Relaxed surfaces of Ba4HfO6 (R-3c)

Miller indices refer to the conventional cell with roughly a = 10.5 Å, c = 13.0 Å. A slab's termination, or an adsorbate's site, needn't be the most stable one. Unless it was free, the lattice is the bulk crystal's, which may come from another functional.

A (11-20) slab (16 Ba, 4 Hf and 24 O atoms), relaxed in r2SCAN:
44
Lattice="7.3829 0 0 0.1426 10.4903 0 0 0 24.7492" pbc="T T F"
Ba 1.07 0.77 8.119
Ba 2.693 4.475 8.119
O 0.623 6.298 8.123
O 3.283 9.438 8.123
Ba 5.644 7.868 8.449
O 3.23 1.882 8.845
O 0.533 3.364 8.845
O 5.288 5.284 9.134
O 6 10.452 9.134
Ba 5.573 2.623 9.579
Ba 1.953 7.868 9.648
Hf 7.332 5.251 9.725
Hf 3.956 10.484 9.725
O 2.024 5.304 10.445
O 1.881 10.431 10.445
O 7.026 7.068 10.763
O 4.262 8.667 10.763
Ba 1.881 2.623 11.332
O 4.371 1.126 11.456
O 6.774 4.119 11.456
Ba 4.538 5.956 11.711
Ba 6.75 9.779 11.711
Ba 0.847 5.956 13.039
Ba 3.059 9.779 13.039
O 0.68 1.126 13.294
O 3.083 4.119 13.294
Ba 5.573 2.623 13.417
O 3.335 7.068 13.986
O 0.571 8.667 13.986
O 5.716 5.304 14.304
O 5.573 10.431 14.304
Hf 3.641 5.251 15.024
Hf 0.264 10.484 15.024
Ba 5.644 7.868 15.102
Ba 1.881 2.623 15.17
O 1.597 5.284 15.615
O 2.309 10.452 15.615
O 6.921 1.882 15.904
O 4.224 3.364 15.904
Ba 1.953 7.868 16.3
Ba 4.761 0.77 16.631
Ba 6.384 4.475 16.631
O 4.314 6.298 16.626
O 6.974 9.438 16.626

A (12-32) slab (32 Ba, 8 Hf and 48 O atoms), relaxed in r2SCAN:
88
Lattice="10.4913 0 0 0.1003 12.7459 0 0 0 27.8359" pbc="T T F"
Ba 8.202 3.44 7.168
O 10.259 2.665 8.299
O 9.19 5.476 8.292
Ba 0.584 7.388 8.293
O 1.649 5.018 8.42
O 6.616 2.336 8.491
Ba 2.18 2.014 8.553
O 1.154 12.431 9.044
Ba 6.495 12.699 9.029
O 8.795 11.639 9.327
O 1.842 9.461 9.412
Hf 10.479 4.346 9.464
Hf 10.551 10.696 9.564
O 9.558 8.877 9.826
Ba 4.714 8.663 10.071
Ba 8.079 6.614 10.333
O 5.453 6.119 10.394
Ba 9.718 1.168 10.48
Ba 2.934 5.35 10.54
O 1.386 3.173 10.665
O 8.905 3.749 10.704
Ba 2.868 11.676 10.711
O 4.25 1.113 10.829
O 0.325 6.064 10.76
Ba 6.309 3.264 10.867
O 5.392 11.071 10.99
O 7.143 0.636 11.38
O 0.294 11.075 11.476
Ba 7.971 10.479 11.739
O 3.592 7.662 12.031
O 6.487 8.268 12.019
Ba 0.954 8.346 12.059
Hf 5.318 0.078 12.323
Hf 5.35 6.444 12.48
O 7.162 5.446 12.745
Ba 2.763 2.356 12.886
Ba 9.989 4.496 12.948
O 4.176 4.803 12.868
O 3.618 12.191 13.205
O 0.178 1.535 13.359
O 5.457 1.733 13.57
Ba 8.067 1.074 13.749
O 6.55 11.711 13.732
Ba 4.674 9.649 13.769
Ba 7.971 7.518 14.087
O 9.588 9.626 14.104
Ba 0.973 11.689 14.067
O 0.09 6.859 14.266
O 5.369 7.057 14.476
O 2.029 9.147 14.631
Ba 6.048 4.095 14.888
O 1.371 3.789 14.968
Ba 2.784 6.236 14.95
O 8.876 3.146 15.09
Hf 0.197 2.148 15.356
Hf 0.229 8.514 15.513
Ba 4.593 0.246 15.776
O 9.551 0.324 15.817
O 1.955 0.93 15.805
Ba 8.167 10.859 16.097
O 5.353 10.263 16.36
O 8.895 7.956 16.456
O 0.255 10.267 16.846
Ba 9.729 5.328 16.969
O 1.296 7.479 17.007
O 5.221 2.528 17.076
O 7.133 4.842 17.132
Ba 2.779 9.662 17.125
O 4.16 5.418 17.171
Ba 2.613 3.242 17.296
O 0.094 2.473 17.442
Ba 6.319 7.423 17.356
Ba 7.959 1.977 17.503
Ba 0.932 12.675 17.765
O 6.58 12.461 18.009
Hf 5.587 10.642 18.272
Hf 5.559 4.246 18.372
O 3.805 11.877 18.424
O 7.343 9.699 18.509
Ba 9.643 8.638 18.806
O 4.493 8.907 18.792
O 9.422 6.255 19.345
Ba 3.366 6.578 19.283
O 3.898 3.574 19.416
Ba 4.962 1.204 19.543
O 6.848 3.116 19.543
O 5.779 5.926 19.537
Ba 7.836 5.152 20.668

A (10-10) slab (32 Ba, 8 Hf and 48 O atoms), relaxed in r2SCAN:
88
Lattice="10.3904 0 0 0 12.9104 0 0 0 27.9691" pbc="T T F"
Ba 5.513 3.361 8.045
Ba 4.877 9.816 8.045
O 4.282 5.445 8.133
O 6.108 11.9 8.133
O 4.045 1.472 8.439
O 6.345 7.928 8.439
Ba 2.161 5.538 9.39
Ba 8.229 11.993 9.39
Hf 5.147 0.15 9.505
O 6.837 1.472 9.513
Hf 5.243 6.605 9.505
O 3.554 7.927 9.513
Ba 8.689 3.157 9.721
O 6.907 5.228 9.701
Ba 1.701 9.612 9.721
O 3.483 11.683 9.701
Ba 2.046 1.129 9.902
Ba 8.345 7.584 9.902
O 9.709 0.934 10.79
O 0.682 7.389 10.79
O 0.968 3.409 10.901
O 9.423 9.864 10.901
O 4.04 5.359 10.983
O 6.35 11.814 10.983
O 4.443 1.126 11.297
O 5.947 7.581 11.297
O 8.662 3.402 12.181
O 1.728 9.858 12.181
Ba 6.946 1.143 12.306
Ba 3.445 7.598 12.306
Ba 0.012 5.396 12.413
Ba 10.378 11.852 12.413
Hf 10.387 2.155 12.458
Ba 6.576 5.325 12.452
Hf 0.003 8.61 12.458
Ba 3.814 11.781 12.452
O 1.676 0.943 12.598
Ba 3.426 3.25 12.582
O 8.714 7.398 12.598
Ba 6.964 9.705 12.582
O 9.371 0.956 13.776
O 1.019 7.412 13.776
O 5.867 3.042 14.018
O 0.672 3.413 13.951
O 4.523 9.498 14.018
O 9.719 9.868 13.951
O 4.176 5.499 14.193
O 6.214 11.954 14.193
Ba 8.621 3.205 15.387
O 6.871 5.512 15.371
Ba 1.769 9.66 15.387
O 3.519 11.967 15.371
Ba 1.381 1.13 15.517
Hf 5.192 4.3 15.511
Ba 9.009 7.585 15.517
Hf 5.199 10.756 15.511
Ba 5.207 1.059 15.556
Ba 5.183 7.514 15.556
Ba 1.751 5.312 15.663
Ba 8.64 11.767 15.663
O 3.467 3.053 15.788
O 6.923 9.508 15.788
O 9.638 5.329 16.672
O 0.752 11.784 16.672
O 9.236 1.096 16.986
O 1.155 7.552 16.986
O 6.163 3.046 17.068
O 4.227 9.502 17.068
O 4.513 5.522 17.18
O 5.877 11.977 17.18
Ba 7.241 5.326 18.067
Ba 3.15 11.781 18.067
Ba 3.494 3.298 18.248
Ba 6.896 9.753 18.248
O 1.712 1.227 18.268
O 8.679 7.682 18.268
O 1.642 4.983 18.456
Hf 10.342 6.305 18.464
O 8.749 11.438 18.456
Hf 0.048 12.761 18.464
Ba 7.356 0.917 18.579
Ba 3.034 7.372 18.579
O 9.241 4.983 19.53
O 1.15 11.438 19.53
O 9.478 1.01 19.836
O 0.913 7.465 19.836
Ba 0.318 3.095 19.924
Ba 10.073 9.55 19.924

A (10-11) slab (16 Ba, 4 Hf and 24 O atoms), relaxed in r2SCAN with the first 15 atoms held:
44
Lattice="7.3829 0 0 -0.0713 7.3825 0 0 0 29.7017" pbc="T T F"
Ba 1.667 0.99 12.776
O 5.486 4.288 13.061
O 2.926 5.871 13.173
Hf 3.478 3.868 13.598
O 4.029 1.865 14.023
O 1.47 3.448 14.134
Ba 5.288 6.745 14.419
O 0.338 0.617 15.282
Ba 6.337 3.064 15.443
Ba 1.596 5.731 15.443
O 3.878 4.424 15.605
Ba 2.646 2.05 16.467
O 6.697 5.582 16.752
O 5.161 0.744 16.864
Hf 7.169 0.212 17.289
Ba 2.017 6.033 7.896
O 0.702 0.909 7.989
Ba 6.239 3.216 8.304
O 3.858 4.321 8.57
O 7.148 5.558 9.135
Ba 2.686 2.141 9.296
O 5.317 0.88 9.397
Hf 7.253 0.205 9.703
O 1.936 7.051 10.244
O 0.251 2.261 10.477
Ba 4.305 5.76 10.729
O 3.083 3.288 11.635
Ba 0.669 4.747 11.686
Ba 5.422 1.977 11.799
O 6.672 7.101 11.752
O 0.244 2.189 17.75
O 1.698 7.01 17.777
Ba 4.224 5.773 18.019
O 3.052 3.488 18.774
Ba 5.487 2.238 19.16
Ba 0.44 4.769 19.234
O 6.47 7.215 19.34
Ba 1.609 0.786 20.245
O 5.197 4.502 20.428
Hf 3.19 3.734 20.723
O 2.751 5.781 20.818
O 1.318 3.172 21.03
O 3.904 1.789 21.092
Ba 4.954 6.731 21.518
